Relaxed structures from a DFT study of SiH2F2 adsorbed on Mo(321)

They can include metastable forms and reference structures, such as a clean host or a free molecule. Learned potentials proposed many of the starting structures, and made any amorphous part.

A slab (F2H2Mo66Si), relaxed in rev-vdW-DF2 with the first 30 atoms held:
71
Lattice="9.9571 0 0 -1.9914 11.1768 0 0 0 25" pbc="T T F"
Mo 0 0 6
Mo 7.966 1.863 6
Mo 5.974 3.726 6
Mo 3.983 5.588 6
Mo 1.991 7.451 6
Mo 0 9.314 6
Mo 2.987 0.532 6.841
Mo 0.996 2.395 6.841
Mo 8.961 4.258 6.841
Mo 6.97 6.121 6.841
Mo 4.978 7.983 6.841
Mo 2.987 9.846 6.841
Mo 5.974 1.065 7.683
Mo 3.983 2.927 7.683
Mo 1.991 4.79 7.683
Mo 0 6.653 7.683
Mo 7.966 8.516 7.683
Mo 5.974 10.379 7.683
Mo 8.961 1.597 8.525
Mo 6.97 3.46 8.525
Mo 4.978 5.322 8.525
Mo 2.987 7.185 8.525
Mo 0.996 9.048 8.525
Mo -0.996 10.911 8.525
Mo 3.983 0.266 9.366
Mo 1.991 2.129 9.366
Mo 0 3.992 9.366
Mo 7.966 5.854 9.366
Mo 5.974 7.717 9.366
Mo 3.983 9.58 9.366
Mo 6.989 0.788 10.221
Mo 5 2.655 10.211
Mo 3.007 4.513 10.215
Mo 1.019 6.378 10.22
Mo -0.969 8.24 10.222
Mo 6.993 10.103 10.224
Mo 0.028 1.307 11.042
Mo 8.009 3.169 11.078
Mo 6.014 5.031 11.071
Mo 4.024 6.891 11.066
Mo 2.032 8.762 11.081
Mo 0.03 10.631 11.055
Mo 3.037 1.832 11.908
Mo 1.034 3.693 11.914
Mo -0.95 5.559 11.906
Mo 7.011 7.417 11.904
Mo 5.012 9.283 11.911
Mo 3.037 11.159 11.906
Mo 7.966 9.826 12.733
Mo 7.983 0.522 12.753
Mo 6.006 2.385 12.773
Mo 4.016 4.237 12.772
Mo 2.027 6.099 12.776
Mo 0.019 7.961 12.771
Mo 0.961 1.079 13.549
Mo 8.924 2.965 13.499
Mo 6.944 4.815 13.494
Mo 4.953 6.665 13.495
Mo 2.99 8.501 13.488
Mo 0.992 10.357 13.551
Mo 3.987 1.603 14.23
Mo 1.977 3.469 14.232
Mo -0.011 5.295 14.235
Mo 7.961 7.141 14.224
Mo 5.97 9.015 14.217
Mo 3.969 10.911 14.215
H 0.645 9.554 15.169
H 0.419 0.983 15.305
Si -0.524 10.789 15.53
F -1.611 9.749 16.183
F 2.15 0.187 16.883

A slab (F2H2Mo66Si), relaxed in rev-vdW-DF2 with the first 30 atoms held:
71
Lattice="9.9571 0 0 -1.9914 11.1768 0 0 0 25" pbc="T T F"
Mo 0 0 6
Mo 7.966 1.863 6
Mo 5.974 3.726 6
Mo 3.983 5.588 6
Mo 1.991 7.451 6
Mo 0 9.314 6
Mo 2.987 0.532 6.841
Mo 0.996 2.395 6.841
Mo 8.961 4.258 6.841
Mo 6.97 6.121 6.841
Mo 4.978 7.983 6.841
Mo 2.987 9.846 6.841
Mo 5.974 1.065 7.683
Mo 3.983 2.927 7.683
Mo 1.991 4.79 7.683
Mo 0 6.653 7.683
Mo 7.966 8.516 7.683
Mo 5.974 10.379 7.683
Mo 8.961 1.597 8.525
Mo 6.97 3.46 8.525
Mo 4.978 5.322 8.525
Mo 2.987 7.185 8.525
Mo 0.996 9.048 8.525
Mo -0.996 10.911 8.525
Mo 3.983 0.266 9.366
Mo 1.991 2.129 9.366
Mo 0 3.992 9.366
Mo 7.966 5.854 9.366
Mo 5.974 7.717 9.366
Mo 3.983 9.58 9.366
Mo 6.988 0.79 10.227
Mo 5.005 2.649 10.214
Mo 3.011 4.513 10.219
Mo 1.016 6.376 10.211
Mo -0.979 8.244 10.212
Mo 6.985 10.107 10.216
Mo 0.039 1.308 11.069
Mo 8.012 3.163 11.079
Mo 6.022 5.03 11.073
Mo 4.023 6.897 11.066
Mo 2.029 8.76 11.065
Mo 0.034 10.619 11.06
Mo 3.023 1.841 11.908
Mo 1.026 3.707 11.905
Mo -0.951 5.571 11.902
Mo 7.005 7.435 11.901
Mo 5.012 9.284 11.913
Mo 3.015 11.153 11.879
Mo 8.005 0.491 12.765
Mo 6.001 2.38 12.824
Mo 3.961 4.242 12.768
Mo 2.003 6.123 12.766
Mo 0.014 7.973 12.762
Mo 7.998 9.827 12.77
Mo 0.999 1.068 13.47
Mo 8.968 2.916 13.524
Mo 6.952 4.853 13.495
Mo 4.935 6.709 13.484
Mo 2.941 8.525 13.497
Mo 1 10.4 13.48
H 5.405 3.814 14.03
Mo 3.905 1.565 14.246
Mo 1.971 3.445 14.228
Mo -0.011 5.325 14.216
Mo 7.937 7.169 14.225
Mo 5.953 9.008 14.26
Mo 4.042 10.826 14.281
Si 6.778 1.898 15.186
F 8.309 2.288 15.768
H 6.738 0.364 15.859
F 5.94 2.648 16.377

A slab (F2H2Mo66Si), relaxed in rev-vdW-DF2 with the first 30 atoms held:
71
Lattice="9.9571 0 0 -1.9914 11.1768 0 0 0 25" pbc="T T F"
Mo 0 0 6
Mo 7.966 1.863 6
Mo 5.974 3.726 6
Mo 3.983 5.588 6
Mo 1.991 7.451 6
Mo 0 9.314 6
Mo 2.987 0.532 6.841
Mo 0.996 2.395 6.841
Mo 8.961 4.258 6.841
Mo 6.97 6.121 6.841
Mo 4.978 7.983 6.841
Mo 2.987 9.846 6.841
Mo 5.974 1.065 7.683
Mo 3.983 2.927 7.683
Mo 1.991 4.79 7.683
Mo 0 6.653 7.683
Mo 7.966 8.516 7.683
Mo 5.974 10.379 7.683
Mo 8.961 1.597 8.525
Mo 6.97 3.46 8.525
Mo 4.978 5.322 8.525
Mo 2.987 7.185 8.525
Mo 0.996 9.048 8.525
Mo -0.996 10.911 8.525
Mo 3.983 0.266 9.366
Mo 1.991 2.129 9.366
Mo 0 3.992 9.366
Mo 7.966 5.854 9.366
Mo 5.974 7.717 9.366
Mo 3.983 9.58 9.366
Mo 6.994 0.792 10.209
Mo 5.002 2.658 10.216
Mo 3.012 4.519 10.221
Mo 1.015 6.377 10.224
Mo -0.975 8.242 10.216
Mo 6.992 10.104 10.215
Mo 4.008 6.89 11.034
Mo 0.041 1.301 11.067
Mo 8.006 3.175 11.068
Mo 6.014 5.04 11.081
Mo 2.039 8.756 11.08
Mo 0.043 10.616 11.072
Mo 3.026 1.84 11.901
Mo 1.029 3.696 11.905
Mo -0.959 5.574 11.917
Mo 7.002 7.449 11.884
Mo 5.012 9.291 11.911
Mo 3.029 11.162 11.902
Mo 8.002 0.509 12.759
Mo 6.001 2.389 12.768
Mo 3.997 4.235 12.765
Mo 2.015 6.098 12.758
Mo 0.064 7.972 12.765
Mo 7.991 9.806 12.787
Mo 0.961 1.069 13.481
Mo 8.931 2.94 13.482
Mo 6.956 4.779 13.502
Mo 4.973 6.652 13.53
Mo 2.98 8.559 13.475
Mo 0.967 10.41 13.493
Mo 3.965 1.563 14.22
Mo 1.96 3.425 14.22
Mo -0.005 5.292 14.239
Mo 3.966 10.933 14.234
Mo 7.988 7.125 14.262
Mo 5.936 9.174 14.283
H 4.308 6.675 15.22
Si 5.973 6.77 15.802
H 7.631 6.911 16.073
F 5.643 8.301 16.474
F 5.729 5.812 17.07

A slab (F2H2Mo66Si), relaxed in rev-vdW-DF2 with the first 30 atoms held:
71
Lattice="9.9571 0 0 -1.9914 11.1768 0 0 0 25" pbc="T T F"
Mo 0 0 6
Mo 7.966 1.863 6
Mo 5.974 3.726 6
Mo 3.983 5.588 6
Mo 1.991 7.451 6
Mo 0 9.314 6
Mo 2.987 0.532 6.841
Mo 0.996 2.395 6.841
Mo 8.961 4.258 6.841
Mo 6.97 6.121 6.841
Mo 4.978 7.983 6.841
Mo 2.987 9.846 6.841
Mo 5.974 1.065 7.683
Mo 3.983 2.927 7.683
Mo 1.991 4.79 7.683
Mo 0 6.653 7.683
Mo 7.966 8.516 7.683
Mo 5.974 10.379 7.683
Mo 8.961 1.597 8.525
Mo 6.97 3.46 8.525
Mo 4.978 5.322 8.525
Mo 2.987 7.185 8.525
Mo 0.996 9.048 8.525
Mo -0.996 10.911 8.525
Mo 3.983 0.266 9.366
Mo 1.991 2.129 9.366
Mo 0 3.992 9.366
Mo 7.966 5.854 9.366
Mo 5.974 7.717 9.366
Mo 3.983 9.58 9.366
Mo 6.993 0.789 10.213
Mo 4.999 2.649 10.214
Mo 3.012 4.516 10.217
Mo 1.022 6.382 10.224
Mo -0.971 8.242 10.228
Mo 6.987 10.104 10.221
Mo 2.019 8.768 11.049
Mo 0.023 10.621 11.034
Mo 0.045 1.305 11.08
Mo 8.006 3.166 11.07
Mo 6.016 5.027 11.066
Mo 4.024 6.898 11.076
Mo 3.023 1.839 11.908
Mo 1.04 3.701 11.903
Mo -0.954 5.559 11.905
Mo 7.01 7.42 11.911
Mo 5.025 9.301 11.917
Mo 3.036 11.146 11.911
Mo 7.999 0.523 12.78
Mo 6.006 2.362 12.774
Mo 4.022 4.235 12.772
Mo 2.017 6.096 12.772
Mo 0.016 7.966 12.768
Mo 7.987 9.83 12.757
Mo 0.958 1.108 13.496
Mo 8.931 2.95 13.495
Mo 6.943 4.795 13.492
Mo 4.985 6.633 13.491
Mo 3.018 8.468 13.534
Mo 0.986 10.406 13.515
Mo 3.954 1.628 14.23
Mo 1.972 3.438 14.235
Mo -0.017 5.283 14.223
Mo 7.966 7.147 14.222
Mo 5.979 9.04 14.218
Mo 3.988 10.928 14.265
H 2.846 7.953 15.298
H 0.65 10.578 15.322
Si 1.787 9.265 15.581
F 2.829 10.176 16.513
F 0.928 8.5 16.708
